Relaxed point defects in Ba3H2As4O14 (C2/c)

Each is one defect in a periodic cell, named by the atoms that it adds and removes. Nearby atoms may have rearranged, and its site needn't be the most stable one. Unless it was free, the lattice is the bulk crystal's, which may come from another functional.

H in place of one As atom (As23Ba18H13O84, charge -3, atomic moments summing to 0.8 μB), loosely relaxed in r2SCAN:
138
Lattice="-12.057 0 0.0506 -6.0285 12.5416 0.0253 4.0553 0 -13.8091" pbc="T T T"
O -6.49 10.37 -13.659
O -6.497 2.01 -13.634
O -0.48 6.242 -13.622
O 2.728 2.012 -13.257
As -1.969 2.227 -13.291
As -7.99 6.414 -13.28
O -9.303 10.335 -13.257
O -3.287 6.185 -13.231
As -1.941 10.643 -13.225
Ba 1.042 4.118 -12.99
Ba -4.962 8.29 -13.037
Ba -10.966 12.462 -13.039
O -1.956 0.655 -12.357
O -8.01 4.864 -12.312
O -1.936 9.069 -12.291
O -1.754 3.501 -12.226
O -7.721 7.692 -12.23
O -13.688 11.886 -12.094
O 0.792 0.259 -11.869
O -5.274 4.497 -11.863
O -11.263 8.68 -11.751
As -0.716 0.26 -11.158
As -6.77 4.457 -11.136
As -12.771 8.648 -11.059
O -5.066 1.533 -10.783
H -5.872 2.146 -10.657
O -4.961 9.809 -10.696
O -11.275 5.386 -10.575
H -5.721 10.44 -10.571
O 1.158 2.937 -10.395
O -7.199 3.005 -10.42
Ba -2.992 5.131 -10.366
H -11.841 6.156 -10.356
O -4.957 7.149 -10.416
O -7.192 11.371 -10.386
O -1.246 7.292 -10.311
Ba -8.904 9.257 -10.293
O -10.661 11.463 -10.274
H 0.252 2.211 -10.206
Ba -9.036 0.795 -10.066
H -6.005 6.389 -10.133
O -0.746 1.491 -9.991
H -12.047 10.533 -10.001
O -6.833 5.669 -9.924
O -12.829 9.923 -9.873
As -5.102 0.328 -9.524
As -5.091 8.561 -9.435
As -11.319 4.179 -9.194
O -6.661 8.702 -8.859
O -6.608 0.335 -8.848
O -0.859 4.566 -8.804
O -10.338 7.785 -8.586
O -4.285 3.576 -8.534
O -3.887 0.797 -8.366
O -9.969 4.977 -8.37
O -3.856 8.685 -8.361
O -4.454 12.08 -8.183
O 0.52 2.953 -7.907
O -8.594 1.917 -7.666
Ba -0.981 0.055 -7.637
Ba -7.227 4.149 -7.588
Ba -13.328 8.448 -7.551
As -10.069 6.559 -7.474
As -3.962 2.383 -7.409
O -8.692 10.451 -7.409
O -2.682 6.124 -7.304
H -9.391 1.914 -7.113
O -11.523 10.445 -7.025
O -5.526 6.135 -6.928
O -8.555 6.457 -6.78
O -2.435 2.246 -6.75
O -14.549 10.604 -6.736
As -3.978 11.405 -6.688
O -11.366 6.527 -6.401
As -10.005 10.298 -6.366
O -5.241 2.258 -6.331
As -4.001 6.024 -6.279
Ba -7.016 0.224 -6.174
Ba -6.862 8.45 -6.197
Ba -0.851 4.367 -6.062
O -5.328 10.562 -6.083
O -9.722 0.074 -5.474
O -10.058 11.869 -5.388
O -10.354 3.74 -5.282
O -4.071 7.6 -5.316
O -9.697 9.087 -5.248
O -3.707 4.822 -5.144
O -7.488 3.665 -4.936
O -7.326 12.302 -4.904
O -13.373 7.936 -4.838
As -9.034 3.866 -4.31
As -2.821 8.034 -4.196
As -8.837 12.289 -4.228
O -7.232 6.808 -3.863
O -13.137 11.02 -3.866
O -1.186 2.704 -3.844
H -13.905 10.386 -3.759
H -1.957 2.07 -3.72
H -8.063 6.057 -3.651
O -3.29 1.139 -3.456
Ba -5.118 3.276 -3.452
Ba -10.991 7.423 -3.492
O -6.829 1.11 -3.367
O -9.087 5.313 -3.366
O -15.282 9.47 -3.393
O -6.839 9.465 -3.358
Ba -5.059 11.614 -3.406
O -12.863 5.331 -3.247
H -8.344 2.042 -3.131
H -8.138 10.39 -3.141
O -9.127 2.636 -3.021
H -2.137 6.211 -3.038
O -8.883 11.063 -2.989
O -2.909 6.851 -2.919
As -1.256 3.892 -2.574
As -7.281 8.012 -2.646
As -13.269 12.215 -2.607
O -2.765 3.809 -1.895
O -8.777 7.998 -1.916
O -14.768 12.104 -1.906
O -0.346 0.649 -1.595
O -6.325 4.814 -1.553
O -12.354 8.979 -1.605
O -6.035 7.625 -1.467
O -12.021 11.791 -1.461
O -12.052 3.453 -1.405
Ba -3.044 0.05 -0.686
Ba -9.062 4.199 -0.707
Ba -15.108 8.413 -0.609
As -12.09 1.883 -0.451
O -4.72 2.16 -0.538
As -6.05 6.079 -0.489
O -10.753 6.308 -0.54
As -12.064 10.218 -0.513
O -16.772 10.538 -0.452
O -7.531 2.048 -0.18
O -13.574 6.259 -0.12
O -7.52 10.488 -0.07

As in place of one O atom (As25Ba18H12O83, charge +1), loosely relaxed in r2SCAN:
138
Lattice="-12.057 0 0.0506 -6.0285 12.5416 0.0253 4.0553 0 -13.8091" pbc="T T T"
O -0.501 6.272 -13.658
O -6.703 2.043 -13.577
O -6.488 10.417 -13.441
As -2.027 10.608 -13.37
As -2.015 2.296 -13.289
Ba 0.954 4.193 -13.235
O -3.305 6.184 -13.23
As -8.016 6.496 -13.234
O -9.31 10.361 -13.051
Ba -4.944 8.301 -13.014
Ba -11.059 12.437 -12.952
O -1.982 0.77 -12.274
O -2.051 9.128 -12.31
O -13.786 11.916 -12.31
O -1.703 3.573 -12.247
O -8.039 4.974 -12.18
O -7.719 7.757 -12.169
O 0.782 0.535 -11.947
O -5.282 4.746 -11.759
O -11.363 8.932 -11.782
Ba -8.82 1.517 -11.277
As -0.684 0.401 -11.177
As -12.859 8.829 -11.056
As -6.765 4.705 -11.022
O -5.284 1.436 -10.763
O -11.118 5.859 -10.846
H -11.909 6.492 -10.695
O -4.895 10.03 -10.668
H -5.793 2.261 -10.588
H -5.692 10.649 -10.604
O 1.284 3.217 -10.486
O -1.151 7.332 -10.416
O -7.073 11.504 -10.376
Ba -2.936 5.181 -10.346
Ba -9.017 9.358 -10.31
O -7.162 3.297 -10.209
O -4.712 7.378 -10.202
H -0.007 2.25 -10.072
O -11.026 11.453 -10.114
H -11.973 10.733 -9.958
O -0.733 1.579 -9.896
H -6.076 6.529 -9.895
O -6.867 5.915 -9.781
O -12.954 9.994 -9.811
As -11.179 4.626 -9.628
As -5.108 8.813 -9.447
As -5.445 0.373 -9.318
O -0.613 4.646 -8.95
O -6.623 8.957 -8.792
As -8.459 0.064 -8.462
O -3.871 0.778 -8.535
O -4.212 3.584 -8.479
O -9.926 4.945 -8.461
O -10.22 7.746 -8.416
O -3.887 9.103 -8.212
O -4.106 11.833 -8.079
Ba -13.008 8.25 -7.579
Ba -7.118 12.447 -7.625
As -3.947 2.25 -7.491
Ba -6.972 4.123 -7.526
O -8.721 10.306 -7.455
O -8.715 1.749 -7.444
O -2.673 6.187 -7.432
As -9.983 6.439 -7.391
O 0.566 1.887 -6.993
O -5.484 6.24 -7.026
O -11.533 10.384 -7.004
As -3.936 10.45 -7.019
O -2.458 2.088 -6.752
O -8.492 6.214 -6.683
O -5.295 2.072 -6.486
As -3.963 6.065 -6.364
O -11.302 6.289 -6.368
As -10.001 10.179 -6.38
As -9.998 1.725 -6.256
Ba -0.939 4.22 -6.311
Ba -7.023 8.344 -6.163
O -14.536 10.252 -6.22
O -5.352 10.452 -6.155
Ba -12.761 12.458 -5.783
O -9.897 3.339 -5.475
O -3.993 7.63 -5.39
O -10.005 11.763 -5.437
O -3.698 4.806 -5.291
O -9.73 8.939 -5.289
O -9.61 0.521 -5.176
O -7.238 3.679 -4.858
O -13.286 7.921 -4.87
O -7.277 12.104 -4.933
As -8.787 12.187 -4.262
As -8.759 3.774 -4.205
As -2.738 8.024 -4.246
O -1.156 2.65 -4.038
H -1.91 2.003 -3.881
O -7.182 6.787 -3.862
H -7.935 6.13 -3.739
O -13.088 10.925 -3.61
O -3.23 1.067 -3.543
O -9.26 5.199 -3.502
O -12.793 5.283 -3.527
H -13.885 10.299 -3.541
Ba -4.987 3.256 -3.383
Ba -11.059 7.416 -3.364
O -15.205 9.422 -3.371
O -6.881 9.411 -3.41
Ba -4.993 11.443 -3.401
O -6.801 1.05 -3.22
H -2.152 6.151 -3.158
H -8.176 10.318 -3.136
H -8.154 1.94 -3.024
O -2.872 6.819 -2.991
O -8.936 10.977 -3.022
O -8.924 2.591 -2.945
As -1.184 3.878 -2.809
As -7.292 7.999 -2.616
As -13.263 12.177 -2.409
O -2.667 3.872 -2.073
O -0.195 0.594 -1.855
O -8.789 7.906 -1.91
O -14.797 12.085 -1.794
O -11.92 3.431 -1.701
O -6.357 4.815 -1.566
O -6.043 7.626 -1.471
O -12.327 8.983 -1.386
O -12.041 11.805 -1.235
Ba -3.181 0 -0.792
As -12.083 1.887 -0.778
O -4.815 2.181 -0.597
Ba -9.107 4.235 -0.633
Ba -15.113 8.424 -0.613
O -16.852 10.467 -0.578
As -6.077 6.078 -0.496
O -10.779 6.329 -0.482
As -12.061 10.219 -0.287
O -7.603 10.458 -0.221
O -7.617 2.097 -0.07
O -13.581 6.297 -0.094
O -1.484 2.067 0.007

As in place of one O atom (As25Ba18H12O83, charge +3), loosely relaxed in r2SCAN:
138
Lattice="-12.057 0 0.0506 -6.0285 12.5416 0.0253 4.0553 0 -13.8091" pbc="T T T"
O -6.466 1.976 -13.611
O -0.43 6.186 -13.588
As -1.974 10.581 -13.618
O -6.432 10.447 -13.547
As -1.984 2.308 -13.278
O 2.801 1.91 -13.19
As -7.998 6.455 -13.169
O -3.235 6.154 -13.125
Ba -4.924 8.272 -13.085
O -9.218 10.386 -13.107
Ba 1.089 4.112 -12.957
Ba -10.917 12.465 -13.023
O -2.028 9.112 -12.49
O -13.549 11.786 -12.502
O -1.978 0.735 -12.307
O -8.039 4.931 -12.159
O -1.691 3.515 -12.149
O -7.666 7.727 -12.128
O -11.328 9.161 -11.876
O 0.746 0.767 -11.685
O -5.276 4.605 -11.741
As -12.844 8.947 -11.256
As -0.781 0.49 -11.08
As -6.772 4.53 -11.032
O -4.973 10.029 -10.79
Ba -8.801 0.326 -10.651
O -5.165 1.551 -10.71
O -10.978 6.277 -10.749
H -12.052 6.853 -10.741
H -5.912 2.226 -10.564
O -1.039 7.428 -10.589
H -5.743 10.665 -10.65
Ba -8.895 9.45 -10.49
Ba -2.958 5.155 -10.364
O -7.221 3.113 -10.259
O -4.656 7.366 -10.299
O -7.085 11.569 -10.294
O 0.599 3.749 -10.068
O -10.943 11.472 -10.141
H -0.69 2.525 -10.037
O -13.119 10.083 -9.966
H -12.256 10.656 -9.953
H -6.103 6.409 -9.946
O -1.111 1.656 -9.813
O -6.828 5.747 -9.777
As -5.091 8.794 -9.555
As -5.256 0.392 -9.425
As -11.059 5.591 -9.205
As -10.236 2.943 -9.077
O -6.59 8.867 -8.853
O -6.762 0.527 -8.707
O -9.689 4.627 -8.584
O -0.467 5.589 -8.475
O -4.149 12.041 -8.456
O -4.27 3.547 -8.443
O -3.828 9.217 -8.411
O -3.998 0.72 -8.265
O -10.359 7.166 -8.322
O 0.928 2.514 -7.622
Ba -13.27 8.252 -7.615
O -8.613 10.394 -7.624
Ba -0.833 0.028 -7.488
Ba -6.955 4.117 -7.503
As -3.923 2.323 -7.355
O -2.759 6.124 -7.415
O -11.485 10.26 -7.354
As -3.888 10.754 -7.407
O -5.531 6.173 -6.966
O -2.361 2.182 -6.788
As -9.97 10.167 -6.709
O -14.436 10.622 -6.661
As -9.888 6.923 -6.648
O -8.368 6.308 -6.517
O -5.182 10.547 -6.37
As -9.921 1.848 -6.303
As -4.01 5.992 -6.312
O -5.18 2.183 -6.242
Ba -0.918 4.34 -6.091
Ba -6.695 8.437 -6.122
Ba -12.665 12.476 -6.039
O -9.716 8.597 -5.924
O -11.169 6.345 -5.786
O 1.144 0.765 -5.566
O -4.033 7.572 -5.379
O -10.142 11.306 -5.356
O -10.198 3.411 -5.304
O -3.699 4.76 -5.225
O -7.438 11.75 -4.977
O -7.43 3.599 -4.921
O -13.34 7.835 -4.914
As -8.914 3.774 -4.185
As -2.771 7.966 -4.238
As -8.897 11.901 -4.219
O -1.204 2.527 -3.922
O -7.05 6.706 -3.869
H -1.943 1.866 -3.846
H -7.817 6.067 -3.766
O -13.12 10.921 -3.806
H -13.893 10.276 -3.691
O -3.36 0.827 -3.638
O -15.226 9.41 -3.453
O -6.849 1.012 -3.405
O -9.227 5.212 -3.402
O -6.863 9.334 -3.365
Ba -5.069 11.535 -3.427
Ba -5.078 3.197 -3.346
O -12.943 5.119 -3.297
H -8.228 1.933 -3.06
H -2.182 6.063 -3.117
Ba -11.174 7.201 -3.064
O -9.025 2.533 -2.96
O -2.878 6.78 -2.97
H -8.204 10.172 -2.975
O -9.016 10.776 -2.909
As -1.274 3.669 -2.601
As -7.22 7.887 -2.6
As -13.26 12.139 -2.564
O -2.751 3.531 -1.861
O -8.741 7.778 -1.941
O -14.773 12.044 -1.9
O -0.331 0.534 -1.563
O -12.038 3.311 -1.451
O -6.346 4.759 -1.476
O -6.001 7.547 -1.414
O -12.321 9 -1.444
O -12.013 11.801 -1.397
O -4.82 10.34 -0.923
Ba -3.103 0.114 -0.712
Ba -15.073 8.382 -0.661
Ba -9.091 4.193 -0.625
O -4.757 2.203 -0.541
As -12.046 1.782 -0.437
As -6.02 6.009 -0.406
O -10.774 6.306 -0.443
As -12.007 10.266 -0.391
O -7.62 10.492 -0.266
O -7.559 2.108 -0.112
O -13.563 6.285 -0.038

As in place of one O atom (As25Ba18H12O83, charge +5), loosely relaxed in r2SCAN:
138
Lattice="-12.057 0 0.0506 -6.0285 12.5416 0.0253 4.0553 0 -13.8091" pbc="T T T"
O 2.825 1.755 -13.791
O -6.348 2.279 -13.626
O -0.392 6.274 -13.473
As -1.997 2.402 -13.4
As -1.896 10.725 -13.354
As -8.017 6.542 -13.231
O -9.392 10.408 -13.248
Ba 1.109 4.134 -13.056
O -3.217 6.32 -13.09
Ba -4.952 8.414 -13.07
Ba -4.868 0.031 -12.98
O -2.035 0.825 -12.435
O -1.925 9.15 -12.417
O -1.692 3.618 -12.289
O -8.029 4.944 -12.316
O -13.611 11.956 -12.212
O -7.747 7.775 -12.129
O 0.694 0.54 -11.924
O -5.283 4.658 -11.817
O -11.275 8.853 -11.729
As -0.824 0.415 -11.249
As -6.797 4.529 -11.157
As -12.815 8.745 -11.125
O -5.041 10.012 -10.782
O -5.027 1.631 -10.743
H -5.837 2.238 -10.684
H -5.833 10.628 -10.685
O -10.994 5.812 -10.579
O -7.223 3.058 -10.468
H -11.828 6.39 -10.547
O -7.247 11.496 -10.515
Ba -9.056 0.731 -10.379
O -1.156 7.307 -10.41
O 1.285 3.083 -10.326
Ba -3.014 5.131 -10.342
O -4.831 7.332 -10.303
Ba -8.989 9.321 -10.267
O -10.889 11.511 -10.246
H -0.186 2.21 -10.061
H -6.2 6.352 -9.954
H -12.249 10.604 -9.989
O -0.938 1.565 -9.943
O -13.002 9.946 -9.868
O -6.897 5.642 -9.817
As -5.192 8.775 -9.553
As -5.213 0.414 -9.514
As -11.193 4.482 -9.477
O -6.729 0.611 -8.836
O -0.638 4.579 -8.841
O -6.67 8.959 -8.83
O -3.948 9.116 -8.371
O -4.318 11.909 -8.414
O -4.009 0.672 -8.284
O -4.234 3.474 -8.349
O -9.935 4.696 -8.23
O -9.153 7.4 -7.962
Ba -6.918 3.745 -7.729
Ba -7.121 12.349 -7.668
Ba -13.293 8.257 -7.629
O -2.865 6.138 -7.5
O -8.726 10.259 -7.386
As -4.03 10.635 -7.365
As -3.971 2.208 -7.278
As -9.892 6.152 -7.199
O -11.499 10.081 -6.995
O -5.67 6.006 -6.891
O -8.76 1.741 -6.748
O 0.398 1.799 -6.731
O -2.464 1.991 -6.613
O -14.576 10.484 -6.622
As -4.091 5.976 -6.367
O -11.322 6.319 -6.387
As -9.982 10.055 -6.303
O -5.306 10.491 -6.273
Ba -12.753 12.339 -6.265
O -5.291 2.108 -6.232
Ba -1.11 4.234 -6.224
Ba -7.016 8.3 -6.241
O -8.626 5.448 -6.094
As -10.199 1.892 -5.958
O -4.08 7.596 -5.437
O -10.129 11.666 -5.386
O -10.345 3.512 -5.185
O -3.661 4.811 -5.238
O -9.636 8.875 -5.165
O -13.345 7.871 -4.954
O -7.378 12.002 -4.936
As -8.922 4.395 -4.706
O -7.609 3.364 -4.577
O -10.099 0.963 -4.418
As -2.791 7.952 -4.335
As -8.886 12.16 -4.265
H -7.36 2.026 -3.965
O -13.614 11.213 -3.882
O -1.12 2.677 -3.838
O -6.92 6.614 -3.756
H -1.899 2.03 -3.745
H -14.417 10.216 -3.698
O -6.771 1.241 -3.584
O -3.219 1.066 -3.527
H -7.647 5.987 -3.528
O -15.233 9.446 -3.542
Ba -5.28 11.125 -3.514
O -9.28 5.299 -3.373
O -12.878 5.36 -3.44
O -6.98 9.259 -3.438
Ba -4.938 3.442 -3.297
Ba -11.087 7.515 -3.256
H -2.173 6.218 -3.103
H -8.383 10.24 -3.137
O -2.943 6.861 -3.003
O -9.019 10.988 -2.968
As -9.915 1.722 -2.776
As -1.223 3.968 -2.676
As -13.426 12.406 -2.744
As -7.183 7.861 -2.555
O -8.992 0.252 -2.153
O -11.425 1.087 -2.029
O -2.681 3.878 -1.908
O -8.667 7.655 -1.849
O -12.589 9.181 -1.748
O -11.942 3.664 -1.507
O -6.278 4.913 -1.42
O -5.915 7.672 -1.379
O -12.403 12.042 -1.448
Ba -3.242 0.068 -0.774
O -4.75 2.271 -0.652
As -11.84 2.133 -0.61
Ba -8.945 4.556 -0.637
Ba -15.158 8.401 -0.588
As -12.23 10.305 -0.573
O -16.761 10.655 -0.632
O -10.791 6.506 -0.512
O -7.562 2.237 -0.291
As -5.968 6.145 -0.32
O -7.481 10.649 -0.207
O -13.576 6.343 -0.113
O -10.663 10.463 -0.066

As in place of one O atom (As25Ba18H12O83, charge -1), loosely relaxed in r2SCAN:
138
Lattice="-12.057 0 0.0506 -6.0285 12.5416 0.0253 4.0553 0 -13.8091" pbc="T T T"
O -0.411 6.289 -13.643
O -6.57 2.143 -13.402
O -6.455 10.374 -13.418
As -1.955 10.695 -13.319
O 2.687 1.99 -13.169
As -1.973 2.334 -13.219
O -3.2 6.228 -13.181
As -8.018 6.509 -13.223
Ba 1.071 4.13 -13.105
O -9.278 10.388 -13.125
Ba -10.966 12.532 -13.102
Ba -4.908 8.301 -13.029
O -2.025 0.752 -12.275
O -1.985 9.132 -12.338
O -8.061 4.956 -12.234
O -13.704 11.924 -12.172
O -1.64 3.571 -12.136
O -7.722 7.749 -12.134
O 0.721 0.421 -11.802
O -11.314 8.806 -11.773
O -5.312 4.686 -11.748
As -0.787 0.34 -11.122
As -6.825 4.553 -11.077
As -12.829 8.736 -11.107
O -5.098 1.569 -10.783
O -11.181 5.74 -10.793
O -5.075 9.908 -10.752
H -5.861 2.213 -10.655
H -11.923 6.399 -10.647
H -5.826 10.561 -10.633
O -1.221 7.321 -10.39
Ba -9.017 0.968 -10.317
O -7.218 3.116 -10.328
O 1.209 3.122 -10.336
Ba -2.997 5.154 -10.302
Ba -9.025 9.34 -10.293
O -10.799 11.485 -10.279
O -7.23 11.461 -10.323
O -4.792 7.287 -10.246
H -0.149 2.199 -9.996
H -12.181 10.591 -9.985
O -0.907 1.551 -9.876
H -6.185 6.389 -9.926
O -12.939 9.943 -9.854
O -6.947 5.748 -9.813
As -5.194 0.362 -9.53
As -11.266 4.547 -9.522
As -5.202 8.717 -9.487
O -0.706 4.664 -8.869
O -6.701 0.419 -8.846
O -6.718 8.819 -8.824
O -4.286 3.575 -8.461
O -10.411 7.776 -8.503
O -4.351 11.871 -8.52
O -3.958 0.771 -8.375
O -10.007 4.985 -8.406
O -3.975 9.104 -8.319
O -8.774 2.008 -7.678
Ba -13.12 8.33 -7.55
Ba -7.065 12.493 -7.551
Ba -7.141 4.135 -7.505
As -4.018 2.323 -7.381
O -2.735 6.194 -7.437
As -10.075 6.535 -7.423
O -8.763 10.366 -7.403
As -4.022 10.695 -7.375
O 0.456 2.146 -7.32
O -5.551 6.235 -7.053
O -11.572 10.444 -6.983
O -8.536 6.417 -6.81
O -2.508 2.145 -6.699
O -14.553 10.527 -6.677
As -10.076 1.955 -6.608
As -4.038 6.042 -6.387
O -5.328 2.187 -6.342
O -11.357 6.404 -6.346
As -10.052 10.264 -6.329
O -5.301 10.541 -6.298
Ba -7.029 0.11 -6.159
Ba -0.937 4.252 -6.19
Ba -6.995 8.442 -6.142
O -10.008 3.547 -5.737
O -9.871 0.595 -5.643
O -4.094 7.585 -5.38
O -10.048 11.829 -5.369
O -3.753 4.79 -5.311
O -9.773 9.019 -5.242
O -7.41 3.652 -4.862
O -13.398 7.858 -4.879
O -7.306 12.097 -4.886
As -8.984 3.727 -4.247
As -2.845 7.97 -4.237
As -8.816 12.206 -4.202
O -1.07 2.64 -3.852
O -7.218 6.764 -3.894
O -13 10.76 -3.867
H -8.052 6.119 -3.828
H -1.829 1.981 -3.743
O -9.284 5.325 -3.701
H -13.819 10.206 -3.726
O -6.339 0.755 -3.478
O -3.154 1.1 -3.459
Ba -4.97 11.623 -3.498
Ba -5.123 3.191 -3.44
Ba -11.057 7.409 -3.4
O -15.294 9.413 -3.439
O -6.856 9.411 -3.385
O -12.867 5.265 -3.301
H -2.176 6.148 -3.078
H -8.173 10.333 -3.091
H -8.114 1.697 -3.042
O -2.94 6.793 -2.956
O -8.922 10.997 -2.951
As -9.548 2.064 -2.754
As -1.243 3.836 -2.597
As -7.267 7.963 -2.647
As -13.013 12.004 -2.636
O -2.781 3.746 -1.982
O -8.749 7.884 -1.897
O -14.52 11.929 -1.929
O -0.276 0.635 -1.456
O -6.306 4.813 -1.503
O -5.999 7.607 -1.501
O -12.294 8.906 -1.374
O -11.844 11.639 -1.399
O -12.137 3.478 -1.304
Ba -3.074 0.063 -0.672
Ba -9.043 4.342 -0.608
Ba -15.084 8.475 -0.64
O -4.76 2.18 -0.498
As -5.989 6.094 -0.472
O -10.772 6.378 -0.465
O -16.78 10.567 -0.533
As -12.096 1.908 -0.338
As -12.004 10.182 -0.322
O -13.588 6.333 -0.078
O -7.539 10.506 -0.141
O -7.569 2.212 -0.021

As in place of one O atom (As25Ba18H12O83, charge -3), loosely relaxed in r2SCAN:
138
Lattice="-12.057 0 0.0506 -6.0285 12.5416 0.0253 4.0553 0 -13.8091" pbc="T T T"
O -6.485 10.279 -13.745
O -6.513 2.009 -13.65
O -0.456 6.234 -13.585
As -2.015 2.143 -13.366
As -1.926 10.555 -13.359
O 2.724 1.932 -13.312
O -9.314 10.281 -13.298
O -3.261 6.169 -13.221
As -7.963 6.401 -13.246
Ba 0.991 4.051 -13.138
Ba -4.955 8.247 -13.031
Ba -10.953 12.418 -13.047
O -2.056 0.565 -12.462
O -1.808 3.438 -12.326
O -7.916 4.824 -12.335
O -1.961 9.02 -12.348
O -7.728 7.656 -12.158
O -13.654 11.805 -12.245
O 0.622 0.13 -11.951
O -5.175 4.47 -11.776
O -11.294 8.687 -11.737
As -0.875 0.137 -11.204
As -6.707 4.41 -11.138
As -12.82 8.643 -11.082
O -11.256 5.438 -10.88
O -5.141 1.461 -10.806
O -5.223 9.709 -10.756
H -5.918 2.1 -10.677
O 0.957 2.819 -10.711
H -6.021 10.363 -10.665
Ba -9.154 0.75 -10.629
H -11.815 6.172 -10.566
O -7.31 11.16 -10.568
H 0.13 2.315 -10.437
O -7.221 2.992 -10.432
Ba -2.749 4.957 -10.281
O -1.248 7.302 -10.28
O -4.713 7.155 -10.192
Ba -9.016 9.101 -10.175
O -10.738 11.408 -10.228
H -5.953 6.257 -10.056
O -1.036 1.31 -10.021
O -6.785 5.67 -9.954
H -12.125 10.538 -10.015
O -12.914 9.919 -9.901
As -5.255 0.279 -9.525
As -10.958 4.256 -9.455
As -5.227 8.567 -9.448
O -6.805 0.266 -8.956
O -0.509 4.307 -8.871
O -4.541 11.743 -8.804
O -9.503 6.254 -8.677
O -6.73 8.606 -8.742
O -4.435 3.655 -8.554
O -4.122 0.822 -8.316
O -4.006 9.071 -8.313
As -8.964 2.082 -7.801
O -10.288 8.544 -7.704
Ba -1.121 0.101 -7.635
Ba -7.212 4.635 -7.479
Ba -13.162 8.443 -7.529
As -4.052 10.762 -7.548
As -4.123 2.444 -7.438
O -2.646 6.216 -7.406
O -8.7 10.536 -7.424
As -9.934 6.897 -7.193
O -11.629 10.597 -7.06
O -5.451 6.481 -7.008
O -14.556 10.709 -6.902
O -2.57 2.32 -6.849
As -10.096 10.13 -6.555
As -3.951 6.181 -6.351
O -11.375 6.47 -6.409
O -5.235 10.733 -6.354
O -5.347 2.382 -6.294
Ba -6.9 0.168 -6.153
Ba -0.823 4.24 -6.243
O -8.625 6.654 -6.152
O 0.214 1.697 -6.094
As -10.161 1.801 -5.99
Ba -6.963 8.717 -6.021
O -10.146 11.871 -5.459
O -3.924 7.751 -5.393
O -3.754 4.938 -5.251
O -9.752 9.203 -5.182
O -10.24 3.547 -5.027
O -7.389 3.926 -4.866
O -7.401 11.922 -4.902
O -9.523 0.775 -4.79
O -13.271 8.088 -4.837
As -8.936 12.147 -4.303
As -2.72 8.106 -4.196
As -8.867 3.967 -4.102
O -1.213 2.683 -3.904
O -13.206 11.069 -3.875
H -1.954 1.99 -3.768
O -7.025 6.889 -3.812
H -7.789 6.242 -3.706
H -13.954 10.421 -3.705
O -3.193 1.068 -3.525
Ba -5.03 3.251 -3.511
Ba -10.941 7.458 -3.488
Ba -5.043 11.674 -3.473
O -15.261 9.498 -3.361
O -6.744 1.125 -3.339
O -12.84 5.305 -3.337
O -9.167 5.384 -3.252
O -6.772 9.508 -3.292
H -14.1 6.208 -3.085
H -8.331 10.36 -3.071
H -8.122 2.076 -3.047
O -2.815 6.861 -2.991
O -9.09 10.991 -2.974
O -8.798 2.773 -2.826
As -1.265 3.875 -2.661
As -7.187 8.076 -2.551
As -13.274 12.249 -2.599
O -2.784 3.845 -1.996
O -8.708 7.991 -1.9
O -14.771 12.151 -1.896
O -12.399 8.945 -1.655
O -0.31 0.612 -1.643
O -6.27 4.834 -1.571
O -12.028 11.757 -1.478
O -12.092 3.434 -1.447
O -5.966 7.652 -1.386
Ba -9.125 12.536 -0.738
O -4.759 2.084 -0.611
Ba -9.028 4.223 -0.599
Ba -15.068 8.349 -0.612
As -12.078 10.174 -0.558
O -16.759 10.438 -0.574
As -12.084 1.86 -0.512
As -6.015 6.062 -0.464
O -10.708 6.354 -0.49
O -7.575 1.995 -0.262
O -7.525 10.42 -0.159
O -13.526 6.219 -0.121
